Relaxed point defects in Al2Ge3Mg3P8 (P-4)

Each is one defect in a periodic cell, named by the atoms that it adds and removes. Nearby atoms may have rearranged, and its site needn't be the most stable one. Unless it was free, the lattice is the bulk crystal's, which may come from another functional.

One interstitial P atom (Al8Ge12Mg12P33, charge +3), loosely relaxed in r2SCAN:
65
Lattice="-11.3453 0 0 0 -11.3453 0 -5.6726 -5.6726 10.7579" pbc="T T T"
P -4.161 -10.014 1.218
P -1.5 -1.378 1.225
P -7.218 -1.303 1.242
P -9.869 -10.036 1.269
P -1.388 -7.196 1.312
P -7.17 -7.039 1.271
P -4.056 -4.399 1.267
P -9.772 -4.334 1.264
P -11.967 -9.428 1.791
Ge -2.911 -11.426 2.556
Mg -5.653 -8.536 2.608
Ge -8.441 -5.65 2.637
Mg -11.321 -2.856 2.584
Mg -5.64 -2.84 2.594
Ge -8.474 -11.371 2.737
Ge -2.821 -5.68 2.752
P -12.707 -10.098 3.84
Mg -12.091 -7.561 3.861
P -9.88 -12.684 4.003
P -4.211 -12.659 4
P -7.056 -10.075 4.019
P -4.204 -7.013 4.025
P -12.681 -4.42 4.027
P -7.021 -4.413 3.988
P -9.782 -6.855 4.098
Ge -5.653 -11.395 5.342
Mg -14.125 -2.85 5.337
Ge -11.2 -11.379 5.375
Mg -8.434 -8.517 5.367
Ge -5.631 -5.693 5.374
Mg -8.429 -2.878 5.351
Mg -2.932 -8.579 5.471
Ge -11.145 -5.521 5.476
P -12.497 -7.139 6.586
P -6.913 -12.804 6.684
P -12.586 -12.747 6.667
P -4.376 -10.035 6.746
P -9.986 -9.924 6.695
P -6.885 -7.144 6.718
P -4.331 -4.259 6.665
P -9.97 -4.15 6.848
Ge -5.619 -14.206 7.994
Mg -14.125 -5.715 7.99
Ge -11.334 -14.117 8.112
Mg -14.104 -11.378 8.124
Mg -8.445 -11.382 8.072
Ge -11.289 -8.561 8.051
Ge -5.624 -8.567 8.06
Mg -8.455 -5.747 8.093
P -12.711 -15.509 9.42
P -6.962 -15.513 9.362
P -15.63 -12.904 9.403
P -15.596 -7.234 9.385
P -9.982 -7.23 9.446
P -9.949 -12.846 9.475
P -6.965 -9.886 9.465
P -12.636 -9.838 9.465
Al -5.678 -5.753 10.614
Al -8.485 -14.275 10.673
Al -14.171 -14.149 10.723
Al -16.88 -11.386 10.722
Al -8.467 -8.556 10.706
Al -14.148 -8.524 10.721
Al -11.349 -5.682 10.692
Al -11.307 -11.378 10.756

One interstitial P atom (Al8Ge12Mg12P33, charge -1), loosely relaxed in r2SCAN:
65
Lattice="-11.3453 0 0 0 -11.3453 0 -5.6726 -5.6726 10.7579" pbc="T T T"
Al -8.524 -8.487 0.017
Al -11.313 -5.731 0.004
Al -5.74 -11.227 0.054
P -9.786 -4.352 1.209
P -1.551 -1.367 1.186
P -7.218 -1.332 1.24
P -9.856 -9.996 1.288
P -4.23 -9.9 1.264
P -1.45 -7.104 1.327
P -7.174 -7.015 1.302
P -4.124 -4.376 1.258
Ge -3.017 -11.439 2.481
Mg -11.394 -2.931 2.48
Mg -5.71 -2.882 2.545
Ge -8.551 -11.386 2.645
Mg -5.668 -8.478 2.738
Ge -2.802 -5.73 2.657
Ge -8.472 -5.613 2.659
Mg -11.31 -8.642 2.869
P -9.887 -12.86 3.847
P -12.984 -10.307 3.832
P -4.317 -12.709 3.937
P -7.116 -10.123 4.003
P -9.875 -6.876 3.991
P -12.771 -4.401 3.985
P -7.021 -4.408 4.02
P -4.13 -7.006 4.084
Ge -11.502 -11.678 5.02
Ge -5.652 -11.374 5.318
Mg -8.408 -8.434 5.272
Mg -2.84 -2.835 5.302
P -10.767 -9.609 5.37
Mg -13.95 -8.62 5.385
Ge -5.566 -5.678 5.382
Ge -11.323 -5.649 5.364
Mg -8.461 -2.885 5.362
P -12.638 -12.832 6.694
P -6.942 -12.769 6.693
P -4.364 -9.915 6.651
P -6.895 -7.083 6.683
P -10.049 -4.244 6.727
P -4.353 -4.198 6.71
P -12.593 -7.044 6.773
P -9.674 -9.418 7.175
Mg -14.142 -11.317 8.046
Ge -5.66 -8.542 8.036
Ge -11.35 -14.203 8.063
Ge -5.661 -14.171 8.053
Mg -8.46 -11.367 8.115
Mg -8.506 -5.727 8.083
Mg -14.193 -5.648 8.097
Ge -11.295 -8.281 8.283
P -7.026 -15.492 9.418
P -15.642 -12.855 9.425
P -9.998 -12.864 9.429
P -12.673 -9.788 9.444
P -15.683 -7.196 9.425
P -12.736 -15.462 9.455
P -6.97 -9.868 9.475
P -9.988 -7.024 9.669
Al -8.493 -14.172 10.741
Al -11.345 -11.352 10.726
Al -8.5 -8.553 10.712
Al -14.189 -8.5 10.708
Al -5.685 -5.668 10.718

One interstitial P atom (Al8Ge12Mg12P33, charge -3), loosely relaxed in r2SCAN:
65
Lattice="-11.3453 0 0 0 -11.3453 0 -5.6726 -5.6726 10.7579" pbc="T T T"
Al -8.564 -8.482 0.025
Al -5.739 -11.206 0.073
P -9.859 -4.297 1.23
P -7.221 -1.323 1.207
P -1.617 -1.302 1.186
P -9.884 -9.979 1.312
P -4.25 -9.86 1.266
P -1.458 -7.081 1.309
P -7.232 -6.975 1.298
P -4.162 -4.328 1.263
Mg -11.463 -2.822 2.514
Ge -8.541 -11.402 2.638
Ge -2.973 -11.291 2.587
Ge -2.82 -5.699 2.634
Mg -5.761 -2.859 2.582
Mg -5.705 -8.444 2.708
Ge -8.543 -5.59 2.664
Mg -11.426 -8.702 2.917
P -9.805 -12.901 3.786
P -4.341 -12.669 3.915
P -12.897 -10.362 4.05
P -7.118 -10.106 3.99
P -4.168 -6.971 4.041
P -9.957 -6.866 3.973
P -12.806 -4.368 3.98
P -7.069 -4.413 4.043
Mg -8.521 -8.465 5.21
Mg -2.806 -14.07 5.295
Ge -5.646 -11.357 5.323
Mg -14.025 -8.602 5.285
P -10.789 -9.801 5.38
Ge -5.589 -5.676 5.377
Ge -11.355 -5.613 5.368
Mg -8.453 -2.849 5.388
Ge -10.404 -11.974 5.89
P -6.956 -7.105 6.643
P -12.533 -12.786 6.651
P -6.898 -12.752 6.72
P -4.38 -9.881 6.659
P -12.658 -7.035 6.719
P -10.087 -4.22 6.745
P -4.336 -4.168 6.666
P -9.689 -9.273 7.221
Mg -8.62 -11.41 8
Mg -14.079 -11.313 7.96
Ge -5.729 -8.551 8.038
Ge -11.446 -14.202 8.107
Ge -5.62 -14.151 8.05
Mg -8.523 -5.715 8.057
Mg -14.236 -5.649 8.076
Ge -11.356 -8.207 8.272
P -7.03 -15.464 9.402
P -15.613 -12.807 9.41
P -7.057 -9.906 9.439
P -12.703 -9.757 9.438
P -15.737 -7.18 9.415
P -12.792 -15.5 9.492
P -10.059 -12.866 9.48
P -10.013 -6.98 9.659
Al -5.716 -16.994 10.734
Al -8.52 -14.147 10.741
Al -5.663 -11.369 10.738
Al -11.373 -11.321 10.738
Al -14.232 -8.482 10.706
Al -8.528 -8.518 10.694

One interstitial P atom (Al8Ge12Mg12P33, charge +2, atomic moments summing to 0.5 μB), loosely relaxed in r2SCAN:
65
Lattice="-11.3453 0 0 0 -11.3453 0 -5.6726 -5.6726 10.7579" pbc="T T T"
P -1.553 -6.908 1.241
P -4.192 -4.266 1.236
P -1.524 -1.433 1.225
P -7.165 -1.338 1.247
P -9.742 -10.151 1.292
P -4.125 -10.018 1.255
P -7.168 -7.028 1.281
P -9.767 -4.321 1.262
P -11.777 -9.687 1.907
Ge -2.897 -11.47 2.586
Mg -5.639 -8.524 2.617
Ge -8.447 -5.645 2.647
Ge -2.879 -5.569 2.621
Mg -11.311 -2.859 2.599
Mg -5.671 -2.812 2.647
Ge -8.411 -11.439 2.756
Mg -12.01 -7.601 3.49
P -12.631 -10.214 3.877
P -9.85 -12.721 4.031
P -4.214 -12.67 4.049
P -7.041 -10.085 4.027
P -4.181 -6.954 3.962
P -12.722 -4.389 3.996
P -7.031 -4.41 4.01
P -9.781 -6.864 4.106
Mg -2.879 -8.577 5.343
Ge -11.185 -11.43 5.425
Ge -5.644 -11.383 5.375
Mg -8.439 -8.536 5.374
Ge -5.605 -5.693 5.354
Ge -11.224 -5.557 5.421
Mg -14.112 -2.857 5.373
Mg -8.427 -2.904 5.403
P -12.534 -7.16 6.557
P -12.587 -12.764 6.723
P -6.906 -12.806 6.718
P -4.347 -9.98 6.712
P -9.979 -9.941 6.723
P -6.876 -7.126 6.689
P -4.331 -4.262 6.691
P -10.033 -4.183 6.812
Ge -5.622 -14.218 8.04
Ge -11.308 -8.543 8.028
Ge -5.613 -8.528 8.038
Mg -14.115 -5.73 8.003
Ge -11.337 -14.144 8.138
Mg -14.147 -11.375 8.128
Mg -8.449 -11.399 8.118
Mg -8.455 -5.714 8.053
P -6.984 -15.518 9.399
P -12.66 -9.829 9.431
P -6.965 -9.835 9.423
P -15.607 -7.217 9.405
P -9.988 -7.196 9.396
P -12.716 -15.518 9.453
P -15.661 -12.893 9.457
P -9.961 -12.871 9.508
Al -8.442 -14.226 10.748
Al -11.33 -11.352 10.742
Al -16.95 -11.321 10.729
Al -14.14 -8.517 10.721
Al -8.512 -8.543 10.667
Al -5.704 -5.764 10.665
Al -11.32 -5.676 10.708
Al -14.175 -14.148 10.754

One interstitial P atom (Al8Ge12Mg12P33, charge -2, atomic moments summing to 0.5 μB), loosely relaxed in r2SCAN:
65
Lattice="-11.3453 0 0 0 -11.3453 0 -5.6726 -5.6726 10.7579" pbc="T T T"
Al -0.029 -11.315 -0.001
Al -8.545 -8.485 0.023
Al -2.852 -8.479 0.002
Al -8.547 -2.802 0
Al -5.685 -11.242 0.062
P -9.857 -4.339 1.208
P -7.175 -1.315 1.232
P -1.59 -1.303 1.229
P -9.854 -9.987 1.307
P -4.202 -9.907 1.307
P -7.222 -6.982 1.297
P -1.486 -7.012 1.259
P -4.169 -4.303 1.267
Mg -11.464 -2.893 2.483
Ge -8.519 -11.403 2.647
Ge -2.836 -5.674 2.631
Mg -5.713 -2.823 2.627
Ge -2.893 -11.309 2.659
Mg -11.377 -8.527 2.737
Mg -5.729 -8.487 2.695
Ge -8.535 -5.605 2.663
P -9.752 -13.005 3.692
P -4.277 -12.64 3.991
P -7.145 -10.098 4.045
P -12.858 -10.035 4.023
P -4.219 -6.955 4.002
P -9.937 -6.87 4.008
P -12.818 -4.37 3.991
P -7.069 -4.404 4.03
P -10.834 -9.995 5.097
Mg -8.535 -8.46 5.321
Mg -14.155 -14.122 5.368
Ge -5.644 -11.337 5.358
Mg -14.147 -8.474 5.365
Ge -5.62 -5.672 5.355
Ge -11.356 -5.602 5.369
Mg -8.43 -2.855 5.388
Ge -10.413 -12.124 5.816
P -12.537 -12.799 6.691
P -6.897 -12.752 6.726
P -4.379 -9.882 6.704
P -6.937 -7.089 6.672
P -12.672 -6.991 6.731
P -10.085 -4.2 6.736
P -4.368 -4.208 6.694
P -9.939 -9.477 7.074
Mg -8.636 -11.417 7.98
Mg -14.078 -11.312 8.005
Ge -11.428 -14.207 8.132
Ge -5.635 -14.163 8.059
Ge -5.712 -8.521 8.058
Mg -8.501 -5.664 8.055
Mg -14.241 -5.638 8.125
Ge -11.398 -8.233 8.231
P -7.026 -15.46 9.437
P -15.617 -12.831 9.406
P -7.081 -9.864 9.405
P -12.757 -15.509 9.513
P -10.049 -12.866 9.49
P -12.716 -9.742 9.466
P -15.726 -7.183 9.459
P -9.995 -7.019 9.576
Al -5.675 -11.354 10.679
Al -11.372 -11.312 10.743
Al -8.532 -8.496 10.708

One interstitial Mg atom (Al8Ge12Mg13P32, charge +1, atomic moments summing to 0.5 μB), loosely relaxed in r2SCAN:
65
Lattice="-11.3453 0 0 0 -11.3453 0 -5.6726 -5.6726 10.7579" pbc="T T T"
P -1.412 -1.367 1.172
P -9.844 -9.96 1.255
P -4.132 -10.003 1.256
P -7.211 -6.986 1.262
P -1.53 -7.006 1.276
P -9.819 -4.31 1.276
P -4.141 -4.324 1.258
P -7.188 -1.322 1.271
Ge -2.682 -11.425 2.614
Mg -11.353 -8.486 2.635
Mg -11.343 -2.845 2.632
Ge -8.619 -11.311 2.675
Mg -5.657 -11.31 2.659
Mg -5.674 -8.355 2.666
Ge -8.523 -5.661 2.666
Ge -2.831 -5.655 2.663
Mg -5.628 -2.948 2.702
P -9.936 -12.637 4.03
P -12.761 -10.051 3.994
P -9.933 -6.931 4.005
P -12.784 -4.377 4.01
P -7.128 -4.402 4.041
P -4.211 -12.576 4.081
P -7.156 -10.039 4.083
P -4.215 -6.912 4.055
Ge -11.354 -11.33 5.357
Mg -2.856 -8.547 5.366
Mg -8.551 -8.428 5.409
Ge -11.366 -5.672 5.358
Ge -5.679 -5.657 5.389
Mg -14.176 -2.859 5.387
Mg -8.53 -2.844 5.39
Ge -5.772 -11.43 5.603
P -12.641 -12.746 6.699
P -10.073 -9.909 6.703
P -4.42 -9.902 6.747
P -12.649 -7.108 6.689
P -6.935 -7.093 6.735
P -10.097 -4.24 6.708
P -4.439 -4.195 6.721
P -7.133 -12.816 6.901
Ge -11.357 -14.155 8.035
Ge -11.365 -8.506 8.032
Mg -14.198 -5.657 8.024
Ge -5.723 -14.177 8.119
Mg -14.196 -11.339 8.103
Ge -5.656 -8.492 8.091
Mg -8.505 -5.649 8.068
Mg -8.588 -11.285 8.194
P -12.73 -15.465 9.396
P -12.685 -9.819 9.443
P -15.617 -7.18 9.427
P -9.981 -7.213 9.403
P -7.038 -15.513 9.483
P -15.687 -12.859 9.463
P -10.047 -12.868 9.475
P -7.007 -9.804 9.467
Al -11.341 -5.655 10.543
Al -14.181 -14.16 10.736
Al -8.501 -14.133 10.715
Al -11.358 -11.331 10.746
Al -5.674 -11.334 10.75
Al -14.182 -8.537 10.715
Al -8.491 -8.5 10.737
Al -16.969 -5.67 10.696

One interstitial Al atom (Al9Ge12Mg12P32, charge +2, atomic moments summing to 0.5 μB), relaxed in r2SCAN:
65
Lattice="-11.3453 0 0 0 -11.3453 0 -5.6726 -5.6726 10.7579" pbc="T T T"
Al -0.005 -5.666 0
P -9.871 -9.945 1.246
P -1.428 -1.377 1.2
P -4.185 -10.044 1.287
P -7.219 -6.983 1.257
P -1.545 -7.012 1.276
P -9.815 -4.309 1.277
P -4.14 -4.328 1.26
P -7.158 -1.276 1.298
Ge -2.656 -11.389 2.614
Al -5.673 -11.317 2.641
Mg -11.36 -8.469 2.642
Mg -11.338 -2.855 2.642
Ge -8.674 -11.313 2.658
Mg -5.687 -8.335 2.664
Ge -8.523 -5.66 2.667
Ge -2.837 -5.662 2.665
Mg -5.65 -2.976 2.688
P -9.946 -12.639 4.042
P -4.269 -12.527 4.03
P -7.109 -10.106 4.031
P -12.754 -10.038 4.012
P -9.924 -6.936 4.009
P -12.79 -4.381 4.004
P -7.135 -4.406 4.049
P -4.217 -6.919 4.058
Mg -8.521 -14.178 5.392
Ge -11.359 -11.331 5.37
Mg -2.846 -8.529 5.38
Mg -8.525 -8.448 5.385
Ge -11.361 -5.665 5.351
Ge -5.681 -5.665 5.389
Mg -2.853 -2.853 5.362
Ge -5.737 -11.383 5.636
P -12.662 -12.746 6.693
P -10.053 -9.917 6.695
P -12.624 -7.103 6.69
P -6.925 -7.117 6.729
P -10.1 -4.233 6.7
P -4.44 -4.197 6.714
P -4.388 -9.891 6.791
P -7.072 -12.806 6.872
Ge -11.371 -14.16 8.027
Ge -11.342 -8.506 8.025
Mg -14.194 -5.658 8.016
Mg -8.507 -5.66 8.037
Ge -5.71 -14.19 8.13
Mg -14.177 -11.348 8.14
Ge -5.657 -8.487 8.123
Mg -8.569 -11.3 8.184
P -12.735 -15.465 9.395
P -12.663 -9.807 9.448
P -9.969 -7.211 9.399
P -7.062 -15.523 9.476
P -15.692 -12.864 9.473
P -10.051 -12.875 9.464
P -7.009 -9.81 9.477
P -15.615 -7.161 9.451
Al -11.345 -5.659 10.519
Al -14.186 -14.162 10.737
Al -8.512 -14.131 10.711
Al -11.351 -11.334 10.745
Al -14.178 -8.547 10.712
Al -8.499 -8.504 10.74
Al -5.65 -5.665 10.705

One interstitial Ge atom (Al8Ge13Mg12P32, charge +4), relaxed in r2SCAN:
65
Lattice="-11.3453 0 0 0 -11.3453 0 -5.6726 -5.6726 10.7579" pbc="T T T"
Al -5.63 -5.67 0.026
Al -5.707 -0.017 0.031
Al -2.832 -2.858 0.062
Al -8.501 -2.819 0.06
P -4.193 -9.918 1.216
P -7.158 -7.102 1.206
P -9.78 -10.042 1.275
P -1.564 -6.973 1.26
P -9.85 -4.358 1.268
P -1.494 -1.307 1.27
P -4.167 -4.311 1.353
P -7.181 -1.362 1.363
Mg -11.334 -8.495 2.36
Ge -2.926 -11.328 2.5
Ge -8.426 -5.691 2.495
Mg -11.344 -2.836 2.622
Ge -8.504 -11.352 2.704
Mg -5.674 -8.507 2.682
Ge -2.842 -5.671 2.689
Mg -5.67 -2.844 2.736
P -9.894 -12.678 4.023
P -4.187 -12.52 4.006
P -7.115 -10.061 4.04
P -4.226 -6.959 4.038
P -7.159 -4.508 4.008
P -12.795 -4.353 4.007
P -12.776 -10.116 4.144
P -9.901 -6.904 4.158
Ge -11.352 -8.507 5.145
Mg -2.871 -2.817 5.339
Ge -11.396 -11.6 5.395
Ge -5.666 -11.315 5.379
Ge -5.681 -5.713 5.376
Ge -11.303 -5.427 5.398
Mg -8.467 -2.87 5.35
Mg -8.331 -8.487 5.466
Mg -3.011 -8.545 5.459
P -4.431 -4.219 6.644
P -6.92 -12.798 6.655
P -10.222 -9.888 6.676
P -12.478 -7.134 6.68
P -12.698 -12.852 6.794
P -4.435 -9.958 6.819
P -6.908 -7.069 6.819
P -10.001 -4.173 6.793
Mg -14.302 -5.652 8.041
Ge -11.35 -14.186 8.116
Ge -5.675 -14.186 8.05
Mg -8.388 -11.37 8.059
Ge -5.67 -8.51 8.144
Mg -14.197 -11.364 8.164
Mg -8.494 -5.665 8.16
Ge -11.345 -8.514 8.304
P -12.698 -15.59 9.398
P -10 -12.797 9.404
P -7.009 -15.467 9.46
P -15.685 -12.909 9.462
P -12.723 -9.852 9.543
P -7.04 -9.815 9.484
P -15.633 -7.198 9.481
P -9.964 -7.179 9.546
Al -14.181 -14.249 10.688
Al -8.511 -14.13 10.689
Al -5.677 -11.364 10.713
Al -5.658 -5.655 10.717

One interstitial Ge atom (Al8Ge13Mg12P32, charge +2), relaxed in r2SCAN:
65
Lattice="-11.3453 0 0 0 -11.3453 0 -5.6726 -5.6726 10.7579" pbc="T T T"
Al -8.493 -8.488 0.005
Al -8.489 -2.877 0.017
Al -0.019 -0.016 0.002
P -1.667 -6.876 1.165
P -9.8 -10.017 1.299
P -4.158 -9.973 1.301
P -7.168 -7.025 1.282
P -9.816 -4.338 1.33
P -4.199 -4.274 1.282
P -7.105 -1.417 1.265
P -1.522 -1.355 1.293
Mg -11.517 -8.324 2.361
Ge -8.4 -11.437 2.602
Ge -2.825 -11.333 2.643
Mg -5.671 -8.487 2.678
Ge -8.477 -5.712 2.67
Ge -2.898 -5.611 2.667
Mg -5.662 -2.852 2.736
Mg -11.338 -2.83 2.665
P -4.232 -12.562 4.038
P -7.144 -10.051 4.047
Ge -10.038 -9.708 4.04
P -9.929 -7.032 4.041
P -4.249 -6.917 4.036
P -12.773 -4.408 4.007
P -9.932 -12.582 4.055
P -12.736 -10.061 4.051
P -7.141 -4.417 4.067
Mg -2.872 -2.863 5.331
Mg -8.528 -14.175 5.399
Ge -5.672 -11.332 5.419
Mg -2.845 -8.481 5.368
Ge -11.402 -5.702 5.395
Ge -5.643 -5.632 5.401
Ge -11.491 -11.494 5.531
Mg -8.344 -8.378 5.606
P -6.944 -12.784 6.729
P -10.119 -9.934 6.736
P -4.398 -9.877 6.726
P -12.659 -7.107 6.745
P -10.11 -4.246 6.702
P -4.381 -4.209 6.749
P -12.761 -12.875 6.827
P -6.859 -6.98 6.853
Ge -11.386 -14.237 8.111
Ge -5.669 -14.168 8.104
Mg -8.48 -11.358 8.107
Mg -14.249 -11.325 8.143
Ge -11.375 -8.478 8.099
Ge -5.629 -8.474 8.127
Mg -14.197 -5.666 8.122
Mg -8.527 -5.599 8.13
P -10.032 -12.866 9.417
P -12.701 -9.839 9.448
P -7.019 -9.789 9.445
P -9.98 -7.18 9.442
P -12.706 -15.535 9.51
P -7.018 -15.469 9.502
P -15.696 -12.858 9.516
P -15.632 -7.19 9.526
Al -8.563 -14.164 10.719
Al -11.344 -11.338 10.742
Al -5.68 -11.288 10.743
Al -8.518 -8.498 10.752
Al -11.305 -5.681 10.756

One interstitial Ge atom (Al8Ge13Mg12P32, charge +3, atomic moments summing to 0.5 μB), relaxed in r2SCAN:
65
Lattice="-11.3453 0 0 0 -11.3453 0 -5.6726 -5.6726 10.7579" pbc="T T T"
Al -5.697 -11.345 0.027
Al -5.641 -5.685 0.023
Al -2.822 -2.856 0.042
Al -8.513 -2.825 0.042
P -7.167 -7.073 1.247
P -9.788 -10.035 1.257
P -4.18 -9.952 1.255
P -1.559 -6.981 1.252
P -9.836 -4.348 1.279
P -4.156 -4.32 1.32
P -7.189 -1.354 1.322
P -1.504 -1.324 1.278
Mg -11.342 -8.505 2.399
Ge -2.921 -11.368 2.568
Ge -8.424 -5.655 2.566
Mg -11.341 -2.837 2.622
Ge -8.506 -11.351 2.68
Mg -5.672 -8.511 2.681
Ge -2.841 -5.67 2.677
Mg -5.67 -2.839 2.678
P -9.891 -12.67 4.011
P -4.234 -12.585 4.019
P -7.113 -10.075 4.031
P -4.232 -6.947 4.032
P -12.797 -4.353 4.003
P -7.112 -4.437 4.016
P -12.763 -10.098 4.055
P -9.92 -6.926 4.067
Ge -11.355 -8.505 5.209
Ge -11.385 -11.551 5.368
Ge -5.679 -11.34 5.377
Mg -8.368 -8.496 5.429
Mg -2.977 -8.534 5.425
Ge -5.67 -5.686 5.377
Ge -11.311 -5.474 5.371
Mg -8.469 -2.851 5.362
Mg -2.874 -2.833 5.358
P -6.932 -12.79 6.695
P -10.169 -9.915 6.734
P -12.529 -7.102 6.743
P -4.418 -4.23 6.692
P -12.68 -12.832 6.765
P -4.425 -9.953 6.776
P -6.921 -7.073 6.778
P -10.012 -4.194 6.766
Ge -11.345 -14.185 8.094
Ge -5.676 -14.184 8.072
Mg -14.197 -11.36 8.138
Mg -8.414 -11.376 8.106
Ge -5.67 -8.51 8.106
Mg -8.493 -5.669 8.139
Mg -14.278 -5.644 8.103
Ge -11.344 -8.513 8.298
P -12.688 -15.546 9.421
P -10.002 -12.831 9.425
P -7.015 -15.48 9.466
P -15.677 -12.893 9.467
P -12.725 -9.859 9.536
P -7.023 -9.813 9.474
P -15.657 -7.208 9.475
P -9.963 -7.171 9.54
Al -14.172 -14.216 10.713
Al -8.517 -14.158 10.715
Al -5.669 -11.356 10.726
Al -5.669 -5.669 10.727

One interstitial Ge atom (Al8Ge13Mg12P32, charge +1, atomic moments summing to 0.5 μB), loosely relaxed in r2SCAN:
65
Lattice="-11.3453 0 0 0 -11.3453 0 -5.6726 -5.6726 10.7579" pbc="T T T"
Al -8.496 -8.483 0.043
Al -0.017 -5.611 0.03
P -6.976 -1.453 1.139
P -1.607 -6.927 1.241
P -9.776 -10.062 1.292
P -4.141 -9.966 1.315
P -7.19 -6.979 1.308
P -9.812 -4.28 1.318
P -4.171 -4.281 1.262
P -1.522 -1.338 1.271
Ge -8.28 -11.537 2.49
Mg -11.414 -8.336 2.508
Ge -2.816 -11.338 2.657
Mg -5.681 -8.475 2.675
Ge -8.497 -5.635 2.697
Ge -2.875 -5.605 2.669
Mg -5.629 -2.862 2.718
Mg -11.327 -2.765 2.664
P -4.221 -12.583 4.041
P -9.931 -12.488 4.032
Ge -10.089 -10.063 4.01
P -7.131 -10.092 3.999
P -9.92 -6.932 4.05
P -4.247 -6.899 4.032
P -12.779 -4.347 3.999
P -12.739 -10.126 4.1
P -7.13 -4.356 4.081
Mg -8.535 -14.084 5.385
Ge -5.662 -11.323 5.392
Mg -14.159 -8.457 5.356
Ge -11.373 -5.623 5.372
Ge -5.677 -5.645 5.401
Mg -2.898 -2.879 5.373
Mg -8.467 -8.458 5.481
Ge -11.626 -11.638 5.675
P -6.931 -12.749 6.741
P -10.168 -10.009 6.743
P -4.393 -9.856 6.704
P -12.627 -7.061 6.722
P -10.125 -4.151 6.7
P -6.931 -7.059 6.761
P -4.413 -4.236 6.768
P -12.942 -12.92 7.025
Mg -8.509 -5.575 8.034
Ge -5.676 -14.155 8.113
Mg -8.499 -11.353 8.121
Ge -11.351 -8.474 8.057
Ge -5.655 -8.473 8.094
Mg -14.176 -5.657 8.127
Ge -11.415 -14.222 8.166
Mg -14.334 -11.263 8.232
P -12.684 -9.821 9.431
P -7.012 -9.801 9.448
P -9.924 -7.174 9.366
P -7.031 -15.474 9.48
P -10.031 -12.861 9.459
P -15.646 -7.186 9.487
P -12.695 -15.544 9.558
P -15.722 -12.863 9.566
Al -8.537 -14.16 10.745
Al -11.354 -11.325 10.749
Al -14.147 -8.53 10.734
Al -8.505 -8.488 10.726
Al -11.22 -5.678 10.707
Al -5.681 -5.677 10.741

P in place of one Mg atom (Al8Ge12Mg11P33, charge +1), loosely relaxed in r2SCAN:
64
Lattice="-11.3453 0 0 0 -11.3453 0 -5.6726 -5.6726 10.7579" pbc="T T T"
Al -8.507 -8.51 0.001
Al -8.507 -2.833 0.014
P -9.877 -9.965 1.276
P -4.194 -9.963 1.282
P -1.476 -7.061 1.285
P -7.142 -7.041 1.268
P -9.777 -4.396 1.322
P -4.124 -4.32 1.303
P -7.245 -1.271 1.329
P -1.55 -1.35 1.298
Ge -2.892 -11.323 2.646
Ge -2.78 -5.696 2.642
Mg -11.309 -2.852 2.606
Mg -5.705 -2.816 2.605
Ge -8.637 -11.279 2.728
Mg -11.348 -8.57 2.738
Mg -5.664 -8.451 2.717
Ge -8.385 -5.727 2.715
P -9.958 -12.645 4.044
P -4.353 -12.55 3.998
P -12.838 -10.114 4.029
P -4.173 -6.916 4.025
P -12.666 -4.471 3.99
P -7.057 -4.373 4.035
P -7.28 -9.866 4.175
P -9.723 -7.141 4.177
Mg -2.838 -2.846 5.228
Ge -11.495 -11.465 5.381
Mg -14.176 -8.514 5.38
Ge -5.522 -5.566 5.36
Mg -8.503 -2.837 5.36
Ge -5.711 -11.297 5.462
Ge -11.306 -5.722 5.46
P -8.478 -8.484 5.585
P -10.117 -9.94 6.499
P -6.904 -7.065 6.514
P -12.751 -12.872 6.74
P -6.965 -12.777 6.738
P -10.057 -4.235 6.732
P -4.286 -4.156 6.736
P -4.395 -9.891 6.752
P -12.622 -7.123 6.75
Mg -8.552 -11.304 8.026
Ge -11.295 -8.521 8.038
Mg -8.481 -5.706 8.033
Ge -11.388 -14.206 8.078
Ge -5.638 -14.16 8.076
Mg -14.18 -11.34 8.128
Ge -5.72 -8.505 8.053
Mg -14.18 -5.675 8.124
P -7.017 -15.515 9.409
P -10.001 -12.852 9.409
P -7.044 -9.84 9.446
P -9.975 -7.189 9.44
P -12.699 -15.514 9.484
P -15.663 -12.857 9.479
P -12.647 -9.811 9.457
P -15.711 -7.197 9.462
Al -8.507 -14.184 10.715
Al -11.302 -11.343 10.749
Al -8.507 -8.512 10.744
Al -17.005 -11.359 10.754
Al -11.354 -5.671 10.755
Al -5.709 -5.673 10.756

Mg in place of one P atom (Al8Ge12Mg13P31, charge +1), loosely relaxed in r2SCAN:
64
Lattice="-11.3453 0 0 0 -11.3453 0 -5.6726 -5.6726 10.7579" pbc="T T T"
Al -8.499 -2.852 0.021
Al -2.822 -2.826 0.013
P -9.745 -10.036 1.23
P -7.021 -7.081 1.172
P -4.107 -9.984 1.292
P -4.121 -4.299 1.319
P -1.509 -1.35 1.323
P -7.176 -1.344 1.283
P -1.438 -6.936 1.368
P -9.752 -4.428 1.362
Mg -11.625 -8.964 2.342
Ge -8.472 -11.35 2.686
Ge -2.869 -11.378 2.696
Mg -5.641 -8.552 2.675
Ge -8.345 -6.031 2.721
Mg -5.707 -2.871 2.667
Mg -11.322 -2.807 2.696
Ge -2.875 -5.62 2.764
Mg -10.993 -5.928 3.026
P -9.884 -12.603 4.049
P -4.305 -12.62 4.04
P -7.124 -4.481 4
P -12.844 -10.108 4.107
P -7.194 -9.988 4.059
P -4.247 -6.958 4.063
P -12.741 -4.431 4.138
Mg -8.718 -8.116 5.078
Mg -14.16 -14.114 5.411
Ge -11.298 -11.316 5.4
Ge -5.732 -11.312 5.373
Ge -5.666 -5.648 5.398
Mg -8.528 -2.924 5.359
Mg -14.2 -8.485 5.452
Ge -11.311 -5.911 5.621
P -10.056 -9.711 6.593
P -6.985 -12.798 6.685
P -4.439 -9.922 6.729
P -7.007 -7.067 6.679
P -4.377 -4.219 6.737
P -12.562 -12.736 6.761
P -10.09 -4.269 6.762
P -12.77 -7.115 6.942
Mg -8.512 -11.242 7.943
Ge -5.735 -8.513 8.038
Ge -11.281 -14.157 8.11
Ge -5.669 -14.154 8.06
Mg -14.165 -11.319 8.094
Ge -11.383 -8.514 8.13
Mg -8.5 -5.648 8.145
Mg -14.251 -5.615 8.226
P -15.64 -12.868 9.447
P -9.872 -12.796 9.422
P -7.052 -9.828 9.445
P -12.638 -15.481 9.461
P -6.971 -15.485 9.495
P -12.671 -9.865 9.517
P -15.706 -7.251 9.48
P -9.989 -7.2 9.483
Al -14.112 -14.169 10.722
Al -16.96 -11.3 10.662
Al -11.234 -11.343 10.735
Al -11.315 -17.01 10.756
Al -8.462 -14.164 10.751
Al -16.999 -5.722 10.751
